Relaxed structures from a DFT study of B at the (20-21)[1-210] symmetric tilt grain boundary in hcp Ru

They can include metastable forms and reference structures, such as a clean host or a free molecule. Learned potentials proposed many of the starting structures, and made any amorphous part.

A periodic cell (BRu132), relaxed in r2SCAN with the first 18 atoms held:
133
Lattice="8.1123 0 0 -4.0562 8.8405 0 0 0 25.0707" pbc="T T T"
Ru 1.352 1.648 0
Ru 4.056 1.648 0
Ru 6.76 1.648 0
Ru -1.352 8.221 0
Ru 1.352 8.221 0
Ru 4.056 8.221 0
Ru -1.352 4.112 1.175
Ru 1.352 4.112 1.175
Ru 4.056 4.112 1.175
Ru -2.704 6.351 1.331
Ru 0 6.351 1.331
Ru 2.704 6.351 1.331
Ru -2.704 6.351 23.74
Ru 0 6.351 23.74
Ru 2.704 6.351 23.74
Ru -1.352 4.112 23.895
Ru 1.352 4.112 23.895
Ru 4.056 4.112 23.895
Ru 1.348 0.001 2.2
Ru 4.053 0.002 2.201
Ru 6.758 0.002 2.199
Ru 0 2.246 2.359
Ru 2.703 2.245 2.359
Ru 5.408 2.245 2.359
Ru -0.001 4.711 3.382
Ru 2.702 4.711 3.38
Ru 5.407 4.71 3.38
Ru -1.354 6.991 3.512
Ru 1.351 6.991 3.512
Ru 4.055 6.992 3.51
Ru -0.004 0.61 4.47
Ru 2.701 0.61 4.468
Ru 5.405 0.61 4.468
Ru 1.351 2.86 4.649
Ru 4.056 2.861 4.645
Ru 6.76 2.86 4.65
Ru -1.356 5.348 5.606
Ru 1.348 5.348 5.606
Ru 4.052 5.349 5.602
Ru -2.705 7.607 5.792
Ru 0.001 7.606 5.79
Ru 2.705 7.607 5.792
Ru 1.347 1.227 6.715
Ru 4.052 1.226 6.708
Ru 6.757 1.227 6.714
Ru 0.001 3.485 6.905
Ru 2.706 3.487 6.894
Ru 5.407 3.487 6.895
Ru -2.711 5.973 7.858
Ru -0.004 5.973 7.858
Ru 2.703 5.973 7.858
Ru -1.352 8.219 8.029
Ru 1.351 8.22 8.029
Ru 4.056 8.227 8.041
Ru -0.004 1.838 8.993
Ru 2.716 1.835 8.967
Ru 5.39 1.835 8.968
Ru -1.364 4.123 9.131
Ru 1.36 4.124 9.132
Ru 4.054 4.125 9.131
Ru -1.373 6.6 10.135
Ru 1.367 6.601 10.135
Ru 4.053 6.593 10.162
Ru -2.698 8.827 10.313
Ru -0.001 8.828 10.315
Ru 2.698 8.827 10.313
Ru 1.408 2.453 11.156
Ru 4.05 2.479 11.194
Ru 6.693 2.453 11.157
Ru -0.002 4.775 11.282
Ru 2.711 4.734 11.354
Ru 5.397 4.734 11.354
Ru -0.002 0.614 12.536
Ru 2.725 0.585 12.536
Ru 5.384 0.585 12.536
B -0.004 3.072 12.535
Ru -0.005 7.132 12.534
Ru -2.709 7.189 12.534
Ru 2.7 7.189 12.534
Ru 2.712 4.735 13.719
Ru 5.399 4.736 13.719
Ru -0.001 4.776 13.79
Ru 1.41 2.454 13.914
Ru 4.053 2.48 13.876
Ru 6.695 2.453 13.913
Ru -2.698 8.828 14.758
Ru -0.001 8.829 14.756
Ru 2.698 8.827 14.758
Ru -1.371 6.601 14.936
Ru 1.368 6.602 14.936
Ru 4.055 6.594 14.91
Ru -1.363 4.123 15.94
Ru 1.361 4.123 15.94
Ru 4.055 4.124 15.941
Ru -0.001 1.838 16.077
Ru 2.718 1.835 16.102
Ru 5.391 1.835 16.103
Ru -1.352 8.22 17.043
Ru 1.351 8.22 17.043
Ru 4.056 8.228 17.031
Ru -2.709 5.973 17.212
Ru -0.002 5.974 17.212
Ru 2.705 5.974 17.212
Ru 0.001 3.485 18.166
Ru 2.707 3.487 18.177
Ru 5.407 3.487 18.176
Ru 1.349 1.227 18.356
Ru 4.054 1.225 18.362
Ru 6.759 1.227 18.356
Ru -2.704 7.608 19.279
Ru 0.001 7.607 19.281
Ru 2.705 7.608 19.279
Ru -1.354 5.348 19.464
Ru 1.349 5.348 19.465
Ru 4.053 5.35 19.468
Ru 1.352 2.861 20.422
Ru 4.056 2.861 20.426
Ru 6.761 2.86 20.421
Ru -0.001 0.611 20.601
Ru 2.703 0.611 20.602
Ru 5.407 0.611 20.602
Ru -1.353 6.992 21.559
Ru 1.352 6.992 21.559
Ru 4.055 6.993 21.561
Ru -0.001 4.712 21.688
Ru 2.704 4.712 21.69
Ru 5.408 4.711 21.69
Ru -0.001 2.245 22.711
Ru 2.703 2.245 22.711
Ru 5.408 2.245 22.712
Ru 1.349 0.002 22.871
Ru 4.054 0.002 22.87
Ru 6.759 0.002 22.872

A periodic cell (BRu132), relaxed in r2SCAN with the first 18 atoms held:
133
Lattice="8.1123 0 0 -4.0562 8.8405 0 0 0 25.0707" pbc="T T T"
Ru 1.352 1.648 0
Ru 4.056 1.648 0
Ru 6.76 1.648 0
Ru -1.352 8.221 0
Ru 1.352 8.221 0
Ru 4.056 8.221 0
Ru -1.352 4.112 1.175
Ru 1.352 4.112 1.175
Ru 4.056 4.112 1.175
Ru -2.704 6.351 1.331
Ru 0 6.351 1.331
Ru 2.704 6.351 1.331
Ru -2.704 6.351 23.74
Ru 0 6.351 23.74
Ru 2.704 6.351 23.74
Ru -1.352 4.112 23.895
Ru 1.352 4.112 23.895
Ru 4.056 4.112 23.895
Ru 1.349 0.003 2.201
Ru 4.053 0.002 2.202
Ru 6.757 0.003 2.201
Ru 0 2.246 2.361
Ru 2.704 2.247 2.362
Ru 5.408 2.246 2.361
Ru -0.001 4.713 3.383
Ru 2.703 4.713 3.382
Ru 5.407 4.713 3.383
Ru -1.353 6.993 3.515
Ru 1.351 6.993 3.514
Ru 4.056 6.993 3.514
Ru -0.003 0.613 4.474
Ru 2.701 0.612 4.473
Ru 5.405 0.613 4.474
Ru 1.352 2.862 4.65
Ru 4.056 2.862 4.65
Ru 6.76 2.864 4.652
Ru -1.356 5.352 5.608
Ru 1.348 5.352 5.605
Ru 4.052 5.352 5.605
Ru -2.704 7.61 5.797
Ru 0 7.61 5.797
Ru 2.704 7.612 5.795
Ru 1.349 1.228 6.719
Ru 4.051 1.228 6.719
Ru 6.756 1.231 6.72
Ru 0 3.488 6.903
Ru 2.705 3.487 6.898
Ru 5.41 3.488 6.902
Ru -2.707 5.977 7.867
Ru -0.003 5.978 7.867
Ru 2.701 5.982 7.855
Ru -1.353 8.228 8.048
Ru 1.353 8.232 8.04
Ru 4.054 8.232 8.04
Ru -0.001 1.846 9
Ru 2.701 1.847 9.001
Ru 5.402 1.846 9
Ru -1.354 4.123 9.134
Ru 1.365 4.122 9.119
Ru 4.041 4.122 9.119
Ru -1.355 6.612 10.142
Ru 1.364 6.595 10.142
Ru 4.039 6.595 10.143
Ru 6.76 0.003 10.317
Ru -2.709 8.838 10.319
Ru 0.005 8.838 10.318
Ru 1.354 2.477 11.199
Ru 4.043 2.477 11.199
Ru 6.755 2.477 11.188
Ru 0.038 4.698 11.297
Ru 5.367 4.698 11.297
Ru 2.702 4.722 11.356
Ru 2.702 0.617 12.536
Ru -0.027 0.652 12.536
Ru 5.434 0.652 12.536
B -1.354 5.708 12.538
Ru -2.778 7.204 12.533
Ru 0.066 7.205 12.534
Ru 2.7 7.196 12.535
Ru 2.704 4.725 13.717
Ru 0.039 4.701 13.777
Ru 5.367 4.7 13.777
Ru 1.357 2.478 13.87
Ru 4.046 2.478 13.871
Ru 6.758 2.478 13.881
Ru 6.76 0.004 14.754
Ru -2.709 8.838 14.751
Ru 0.005 8.838 14.752
Ru -1.353 6.614 14.93
Ru 1.366 6.596 14.93
Ru 4.04 6.596 14.931
Ru -1.352 4.123 15.938
Ru 1.365 4.12 15.953
Ru 4.041 4.121 15.953
Ru 0.001 1.846 16.069
Ru 2.703 1.846 16.068
Ru 5.404 1.846 16.069
Ru -1.353 8.229 17.024
Ru 1.353 8.232 17.031
Ru 4.054 8.232 17.032
Ru -2.706 5.978 17.203
Ru -0.002 5.978 17.204
Ru 2.702 5.982 17.216
Ru 0 3.488 18.169
Ru 2.706 3.487 18.173
Ru 5.41 3.488 18.169
Ru 1.351 1.227 18.351
Ru 4.053 1.227 18.351
Ru 6.758 1.231 18.351
Ru -2.703 7.61 19.274
Ru 0.001 7.611 19.274
Ru 2.704 7.612 19.276
Ru -1.354 5.352 19.462
Ru 1.349 5.352 19.465
Ru 4.054 5.352 19.465
Ru 1.353 2.861 20.421
Ru 4.057 2.861 20.421
Ru 6.761 2.863 20.419
Ru -0.001 0.612 20.596
Ru 2.703 0.611 20.596
Ru 5.407 0.613 20.596
Ru -1.353 6.994 21.557
Ru 1.351 6.994 21.557
Ru 4.056 6.994 21.558
Ru -0.001 4.714 21.687
Ru 2.703 4.713 21.687
Ru 5.407 4.714 21.687
Ru 0 2.246 22.709
Ru 2.704 2.247 22.708
Ru 5.408 2.246 22.709
Ru 1.35 0.003 22.869
Ru 4.054 0.003 22.869
Ru 6.758 0.003 22.869

A periodic cell (BRu131), relaxed in r2SCAN with the first 18 atoms held:
132
Lattice="8.1123 0 0 -4.0562 8.8405 0 0 0 25.0707" pbc="T T T"
Ru 1.352 1.648 0
Ru 4.056 1.648 0
Ru 6.76 1.648 0
Ru -1.352 8.221 0
Ru 1.352 8.221 0
Ru 4.056 8.221 0
Ru -1.352 4.112 1.175
Ru 1.352 4.112 1.175
Ru 4.056 4.112 1.175
Ru -2.704 6.351 1.331
Ru 0 6.351 1.331
Ru 2.704 6.351 1.331
Ru -2.704 6.351 23.74
Ru 0 6.351 23.74
Ru 2.704 6.351 23.74
Ru -1.352 4.112 23.895
Ru 1.352 4.112 23.895
Ru 4.056 4.112 23.895
Ru 1.348 0.004 2.209
Ru 4.053 0.005 2.208
Ru 6.758 0.004 2.209
Ru 0 2.249 2.373
Ru 2.703 2.249 2.373
Ru 5.409 2.249 2.373
Ru -0.001 4.717 3.394
Ru 2.703 4.716 3.394
Ru 5.406 4.716 3.395
Ru -1.353 6.996 3.526
Ru 1.351 6.997 3.526
Ru 4.056 6.997 3.528
Ru -0.002 0.617 4.493
Ru 2.703 0.617 4.493
Ru 5.403 0.617 4.492
Ru 1.353 2.868 4.669
Ru 4.056 2.871 4.68
Ru 6.759 2.868 4.67
Ru -1.356 5.356 5.624
Ru 1.349 5.356 5.623
Ru 4.053 5.361 5.629
Ru -2.703 7.62 5.817
Ru 0 7.615 5.817
Ru 2.703 7.62 5.817
Ru 1.349 1.238 6.743
Ru 6.756 1.238 6.745
Ru 4.053 1.229 6.752
Ru 0 3.497 6.934
Ru 2.704 3.497 6.931
Ru 5.409 3.498 6.932
Ru -2.705 5.988 7.889
Ru -0.003 5.989 7.882
Ru 2.7 5.988 7.888
Ru -1.353 8.236 8.082
Ru 1.352 8.236 8.082
Ru 4.056 8.234 8.068
Ru -0.002 1.858 9.026
Ru 2.7 1.869 9.038
Ru 5.407 1.868 9.039
Ru -1.336 4.145 9.164
Ru 1.333 4.145 9.162
Ru 4.055 4.14 9.162
Ru -1.331 6.589 10.208
Ru 1.326 6.591 10.208
Ru 4.052 6.615 10.171
Ru 1.352 0.021 10.346
Ru 6.759 0.021 10.346
Ru -0.001 8.831 10.364
B 0 4.773 10.86
Ru 4.051 2.497 11.207
Ru 1.309 2.546 11.256
Ru 6.795 2.544 11.255
Ru 2.727 4.741 11.384
Ru 5.379 4.741 11.384
Ru -0.001 0.609 12.544
Ru 2.681 0.656 12.533
Ru 5.427 0.657 12.533
Ru -2.705 7.199 12.541
Ru -0.002 7.197 12.544
Ru 2.698 7.2 12.54
Ru -0.001 4.533 12.924
Ru 2.731 4.72 13.721
Ru 5.38 4.72 13.722
Ru 1.348 2.474 13.864
Ru 4.054 2.478 13.872
Ru 6.76 2.475 13.862
Ru -2.697 8.812 14.739
Ru -0.001 8.809 14.704
Ru 2.695 8.81 14.737
Ru -1.318 6.553 14.834
Ru 1.314 6.554 14.836
Ru 4.053 6.576 14.91
Ru -1.341 4.113 15.898
Ru 1.341 4.112 15.9
Ru 4.055 4.108 15.922
Ru 5.403 1.833 16.05
Ru -0.002 1.837 16.051
Ru 2.707 1.833 16.051
Ru -1.35 8.2 16.988
Ru 1.348 8.201 16.989
Ru 4.056 8.204 17.007
Ru -2.702 5.963 17.182
Ru -0.001 5.953 17.175
Ru 2.698 5.964 17.182
Ru 0 3.472 18.145
Ru 2.69 3.485 18.124
Ru 5.423 3.485 18.124
Ru 1.35 1.213 18.326
Ru 4.055 1.215 18.324
Ru 6.758 1.212 18.326
Ru -2.701 7.601 19.255
Ru 0.001 7.598 19.254
Ru 2.702 7.601 19.256
Ru -1.351 5.342 19.444
Ru 1.346 5.343 19.444
Ru 4.054 5.34 19.437
Ru 1.356 2.855 20.399
Ru 4.056 2.855 20.401
Ru 6.758 2.854 20.399
Ru -0.001 0.604 20.579
Ru 2.704 0.604 20.577
Ru 5.405 0.605 20.578
Ru -1.353 6.988 21.546
Ru 1.351 6.989 21.545
Ru 4.056 6.988 21.545
Ru -0.001 4.708 21.676
Ru 2.704 4.708 21.674
Ru 5.407 4.709 21.673
Ru 0 2.244 22.699
Ru 2.703 2.245 22.695
Ru 5.409 2.245 22.695
Ru 1.349 0 22.862
Ru 4.054 0.001 22.862
Ru 6.759 0 22.862

A periodic cell (BRu132), relaxed in r2SCAN with the first 18 atoms held:
133
Lattice="8.1123 0 0 -4.0562 8.8405 0 0 0 25.0707" pbc="T T T"
Ru 1.352 1.648 0
Ru 4.056 1.648 0
Ru 6.76 1.648 0
Ru -1.352 8.221 0
Ru 1.352 8.221 0
Ru 4.056 8.221 0
Ru -1.352 4.112 1.175
Ru 1.352 4.112 1.175
Ru 4.056 4.112 1.175
Ru -2.704 6.351 1.331
Ru 0 6.351 1.331
Ru 2.704 6.351 1.331
Ru -2.704 6.351 23.74
Ru 0 6.351 23.74
Ru 2.704 6.351 23.74
Ru -1.352 4.112 23.895
Ru 1.352 4.112 23.895
Ru 4.056 4.112 23.895
Ru 1.349 0.002 2.2
Ru 4.053 0.002 2.2
Ru 6.757 0.002 2.2
Ru 0 2.246 2.359
Ru 2.704 2.246 2.359
Ru 5.408 2.246 2.36
Ru -0.001 4.712 3.38
Ru 2.703 4.712 3.38
Ru 5.407 4.713 3.38
Ru -1.353 6.993 3.51
Ru 1.351 6.993 3.512
Ru 4.056 6.993 3.511
Ru -0.003 0.613 4.47
Ru 2.701 0.613 4.47
Ru 5.405 0.612 4.471
Ru 4.056 2.862 4.647
Ru 6.76 2.862 4.647
Ru 1.352 2.862 4.65
Ru 1.348 5.348 5.606
Ru 4.052 5.35 5.601
Ru -1.355 5.35 5.601
Ru -2.703 7.61 5.79
Ru 0 7.609 5.791
Ru 2.705 7.609 5.791
Ru 1.348 1.23 6.716
Ru 4.053 1.229 6.71
Ru 6.755 1.229 6.71
Ru 0 3.486 6.898
Ru 2.706 3.486 6.898
Ru 5.409 3.485 6.889
Ru -2.708 5.975 7.852
Ru -0.005 5.975 7.853
Ru 2.703 5.976 7.853
Ru -1.35 8.229 8.033
Ru 1.352 8.227 8.027
Ru 4.054 8.229 8.033
Ru -0.011 1.845 8.993
Ru 2.709 1.845 8.993
Ru 5.405 1.841 9
Ru -1.364 4.121 9.128
Ru 1.35 4.127 9.13
Ru 4.066 4.121 9.128
Ru -1.369 6.611 10.136
Ru 1.35 6.617 10.121
Ru 4.067 6.612 10.135
Ru -2.704 8.812 10.308
Ru -0.001 8.833 10.319
Ru 2.705 8.833 10.32
Ru 1.346 2.411 11.149
Ru 4.062 2.477 11.194
Ru 6.743 2.477 11.195
Ru -0.041 4.767 11.267
Ru 2.742 4.767 11.267
Ru 5.407 4.725 11.352
Ru -0.018 0.593 12.536
Ru 2.718 0.594 12.536
Ru 5.406 0.596 12.536
B 1.352 3.921 12.536
Ru -2.709 7.186 12.534
Ru -0.009 7.156 12.534
Ru 2.701 7.156 12.534
Ru 5.407 4.726 13.72
Ru -0.041 4.768 13.805
Ru 2.742 4.768 13.805
Ru 1.347 2.41 13.921
Ru 4.063 2.477 13.875
Ru 6.745 2.476 13.875
Ru -2.705 8.811 14.763
Ru -0.002 8.833 14.751
Ru 2.704 8.832 14.75
Ru -1.368 6.612 14.935
Ru 4.068 6.612 14.935
Ru 1.35 6.618 14.951
Ru -1.365 4.119 15.944
Ru 1.35 4.126 15.941
Ru 4.066 4.12 15.944
Ru -0.01 1.844 16.077
Ru 2.71 1.845 16.076
Ru 5.406 1.84 16.07
Ru -1.351 8.23 17.038
Ru 1.351 8.227 17.044
Ru 4.053 8.229 17.039
Ru -2.707 5.975 17.219
Ru -0.005 5.976 17.218
Ru 2.703 5.976 17.217
Ru -0.001 3.486 18.173
Ru 2.705 3.486 18.173
Ru 5.409 3.485 18.182
Ru 1.349 1.229 18.354
Ru 4.054 1.228 18.361
Ru 6.756 1.228 18.361
Ru -2.704 7.61 19.281
Ru 0 7.609 19.28
Ru 2.705 7.609 19.28
Ru -1.355 5.35 19.469
Ru 1.349 5.348 19.464
Ru 4.052 5.35 19.469
Ru 1.352 2.862 20.421
Ru 4.056 2.862 20.424
Ru 6.76 2.862 20.425
Ru -0.002 0.612 20.6
Ru 2.703 0.612 20.6
Ru 5.407 0.612 20.599
Ru -1.354 6.993 21.561
Ru 1.351 6.994 21.559
Ru 4.056 6.994 21.561
Ru -0.001 4.713 21.69
Ru 2.703 4.713 21.69
Ru 5.407 4.713 21.691
Ru -0.001 2.246 22.712
Ru 2.703 2.246 22.711
Ru 5.407 2.246 22.71
Ru 1.349 0.003 22.871
Ru 4.053 0.003 22.871
Ru 6.758 0.002 22.871

A periodic cell (BRu132), relaxed in r2SCAN with the first 18 atoms held:
133
Lattice="8.1123 0 0 -4.0562 8.8405 0 0 0 25.0707" pbc="T T T"
Ru 1.352 1.648 0
Ru 4.056 1.648 0
Ru 6.76 1.648 0
Ru -1.352 8.221 0
Ru 1.352 8.221 0
Ru 4.056 8.221 0
Ru -1.352 4.112 1.175
Ru 1.352 4.112 1.175
Ru 4.056 4.112 1.175
Ru -2.704 6.351 1.331
Ru 0 6.351 1.331
Ru 2.704 6.351 1.331
Ru -2.704 6.351 23.74
Ru 0 6.351 23.74
Ru 2.704 6.351 23.74
Ru -1.352 4.112 23.895
Ru 1.352 4.112 23.895
Ru 4.056 4.112 23.895
Ru 1.349 0.002 2.199
Ru 4.053 0.001 2.199
Ru 6.757 0.001 2.199
Ru 0 2.245 2.36
Ru 2.704 2.245 2.359
Ru 5.408 2.244 2.358
Ru -0.001 4.709 3.379
Ru 2.703 4.71 3.379
Ru 5.407 4.71 3.379
Ru -1.354 6.99 3.508
Ru 1.351 6.991 3.511
Ru 4.056 6.991 3.509
Ru -0.003 0.608 4.469
Ru 2.701 0.608 4.469
Ru 5.405 0.607 4.471
Ru 1.352 2.858 4.647
Ru 4.057 2.856 4.646
Ru 6.76 2.857 4.646
Ru -1.361 5.345 5.593
Ru 1.348 5.345 5.6
Ru 4.057 5.345 5.594
Ru -2.704 7.603 5.783
Ru -0.003 7.607 5.788
Ru 2.707 7.607 5.788
Ru 1.348 1.22 6.716
Ru 4.052 1.226 6.712
Ru 6.758 1.226 6.712
Ru -0.003 3.48 6.898
Ru 2.708 3.48 6.898
Ru 5.409 3.482 6.9
Ru -0.004 5.966 7.847
Ru 2.701 5.966 7.847
Ru -2.707 5.967 7.857
Ru -1.353 8.224 8.04
Ru 1.352 8.229 8.011
Ru 4.057 8.223 8.04
Ru 5.405 1.85 8.994
Ru 0 1.858 8.989
Ru 2.697 1.859 8.989
Ru -1.356 4.112 9.133
Ru 1.351 4.079 9.12
Ru 4.058 4.113 9.133
Ru 1.35 6.486 10.016
Ru -1.378 6.562 10.143
Ru 4.077 6.562 10.144
Ru 4.011 0.016 10.277
Ru 6.804 0.015 10.278
Ru -2.704 8.817 10.314
Ru 1.347 2.48 11.194
Ru 4.042 2.486 11.205
Ru 6.765 2.486 11.205
Ru -0.006 4.705 11.362
Ru 2.708 4.704 11.363
Ru 5.407 4.706 11.374
B 1.347 7.858 11.482
Ru 0.035 0.628 12.546
Ru 2.667 0.629 12.546
Ru -2.708 7.192 12.486
Ru 5.405 0.698 12.613
Ru -0.122 7.109 12.639
Ru 2.815 7.11 12.639
Ru -0.003 4.731 13.748
Ru 2.704 4.731 13.748
Ru 5.406 4.742 13.735
Ru 1.348 2.49 13.874
Ru 4.037 2.502 13.885
Ru 6.773 2.502 13.885
Ru 1.351 0.002 14.761
Ru 4.045 0.01 14.777
Ru 6.77 0.01 14.777
Ru 1.35 6.596 14.944
Ru -1.354 6.595 14.973
Ru 4.055 6.595 14.972
Ru -1.356 4.126 15.948
Ru 1.35 4.13 15.941
Ru 4.056 4.125 15.949
Ru 0.001 1.851 16.077
Ru 2.699 1.851 16.077
Ru 5.406 1.855 16.073
Ru 1.351 8.235 17.037
Ru -1.354 8.236 17.052
Ru 4.056 8.236 17.051
Ru -2.706 5.983 17.226
Ru -0.004 5.981 17.218
Ru 2.703 5.982 17.218
Ru 0.001 3.493 18.173
Ru 2.704 3.493 18.172
Ru 5.409 3.491 18.173
Ru 1.349 1.236 18.359
Ru 4.054 1.235 18.356
Ru 6.756 1.235 18.357
Ru -2.704 7.616 19.287
Ru 0.001 7.615 19.284
Ru 2.703 7.615 19.284
Ru -1.355 5.355 19.472
Ru 1.349 5.354 19.473
Ru 4.052 5.354 19.473
Ru 1.352 2.866 20.425
Ru 4.056 2.866 20.424
Ru 6.76 2.866 20.424
Ru -0.002 0.617 20.602
Ru 2.703 0.616 20.602
Ru 5.407 0.616 20.601
Ru -1.353 6.996 21.563
Ru 1.351 6.997 21.562
Ru 4.055 6.997 21.563
Ru -0.001 4.715 21.691
Ru 2.703 4.715 21.691
Ru 5.407 4.715 21.691
Ru -0.001 2.248 22.711
Ru 2.703 2.248 22.711
Ru 5.407 2.248 22.71
Ru 1.35 0.005 22.872
Ru 4.054 0.005 22.872
Ru 6.758 0.005 22.873

A periodic cell (BRu132), relaxed in r2SCAN with the first 18 atoms held:
133
Lattice="8.1123 0 0 -4.0562 8.8405 0 0 0 25.0707" pbc="T T T"
Ru 1.352 1.648 0
Ru 4.056 1.648 0
Ru 6.76 1.648 0
Ru -1.352 8.221 0
Ru 1.352 8.221 0
Ru 4.056 8.221 0
Ru -1.352 4.112 1.175
Ru 1.352 4.112 1.175
Ru 4.056 4.112 1.175
Ru -2.704 6.351 1.331
Ru 0 6.351 1.331
Ru 2.704 6.351 1.331
Ru -2.704 6.351 23.74
Ru 0 6.351 23.74
Ru 2.704 6.351 23.74
Ru -1.352 4.112 23.895
Ru 1.352 4.112 23.895
Ru 4.056 4.112 23.895
Ru 1.35 0.001 2.199
Ru 4.053 -0.001 2.202
Ru 6.756 0.001 2.199
Ru 0 2.245 2.36
Ru 2.704 2.244 2.36
Ru 5.408 2.244 2.36
Ru -0.001 4.71 3.381
Ru 2.707 4.708 3.377
Ru 5.403 4.708 3.377
Ru -1.355 6.992 3.513
Ru 1.353 6.992 3.514
Ru 4.056 6.989 3.504
Ru -0.003 0.607 4.47
Ru 2.701 0.614 4.469
Ru 5.405 0.614 4.469
Ru 1.354 2.862 4.649
Ru 6.758 2.861 4.648
Ru 4.056 2.862 4.651
Ru -1.357 5.349 5.606
Ru 1.349 5.349 5.606
Ru 4.052 5.345 5.61
Ru -2.708 7.608 5.801
Ru 0 7.613 5.774
Ru 2.707 7.608 5.801
Ru 1.337 1.249 6.706
Ru 4.053 1.236 6.712
Ru 6.767 1.25 6.706
Ru 0 3.45 6.907
Ru 2.707 3.48 6.919
Ru 5.406 3.48 6.919
Ru -0.004 5.874 7.773
Ru -2.729 5.956 7.869
Ru 2.722 5.956 7.869
Ru -1.428 8.263 7.995
Ru 1.429 8.262 7.995
Ru 4.056 8.215 8.053
Ru -0.003 1.846 9.014
Ru 2.694 1.851 9.023
Ru 5.413 1.851 9.023
B -0.001 7.36 9.121
Ru -1.362 4.111 9.159
Ru 1.358 4.111 9.159
Ru 4.054 4.115 9.152
Ru 4.054 6.571 10.2
Ru -1.439 6.541 10.291
Ru 1.434 6.54 10.291
Ru 4.056 0.059 10.425
Ru -2.727 8.836 10.351
Ru 2.727 8.836 10.351
Ru 1.342 2.472 11.216
Ru 4.051 2.492 11.218
Ru 6.759 2.472 11.216
Ru -0.002 4.683 11.415
Ru 2.714 4.671 11.418
Ru 5.395 4.67 11.418
Ru -0.001 0.618 12.563
Ru 2.7 0.616 12.565
Ru 5.41 0.616 12.565
Ru -2.718 7.192 12.556
Ru -0.004 7.187 12.593
Ru 2.71 7.192 12.557
Ru 0 4.73 13.751
Ru 2.704 4.731 13.753
Ru 5.409 4.731 13.753
Ru 1.35 2.486 13.884
Ru 4.054 2.488 13.886
Ru 6.758 2.486 13.884
Ru -2.707 8.838 14.769
Ru 0 8.838 14.768
Ru 2.707 8.838 14.77
Ru -1.35 6.6 14.934
Ru 1.349 6.6 14.935
Ru 4.055 6.595 14.937
Ru -1.351 4.124 15.947
Ru 1.351 4.124 15.947
Ru 4.056 4.122 15.946
Ru -0.001 1.846 16.074
Ru 2.703 1.847 16.076
Ru 5.407 1.848 16.075
Ru -1.353 8.229 17.038
Ru 1.352 8.23 17.038
Ru 4.056 8.228 17.039
Ru -2.707 5.977 17.216
Ru -0.002 5.979 17.214
Ru 2.703 5.977 17.216
Ru 0.001 3.489 18.171
Ru 2.705 3.488 18.172
Ru 5.41 3.488 18.172
Ru 1.35 1.231 18.355
Ru 4.054 1.231 18.355
Ru 6.758 1.231 18.356
Ru -2.703 7.612 19.281
Ru 0.001 7.612 19.281
Ru 2.705 7.612 19.281
Ru -1.355 5.353 19.467
Ru 1.35 5.352 19.467
Ru 4.053 5.353 19.467
Ru 1.353 2.863 20.422
Ru 4.057 2.863 20.422
Ru 6.761 2.863 20.422
Ru -0.001 0.614 20.599
Ru 2.703 0.614 20.599
Ru 5.407 0.614 20.599
Ru -1.352 6.994 21.56
Ru 1.351 6.994 21.56
Ru 4.056 6.995 21.559
Ru -0.001 4.713 21.69
Ru 2.704 4.714 21.689
Ru 5.408 4.714 21.689
Ru 0 2.246 22.711
Ru 2.704 2.246 22.71
Ru 5.408 2.246 22.71
Ru 1.35 0.003 22.871
Ru 4.054 0.003 22.872
Ru 6.758 0.003 22.871
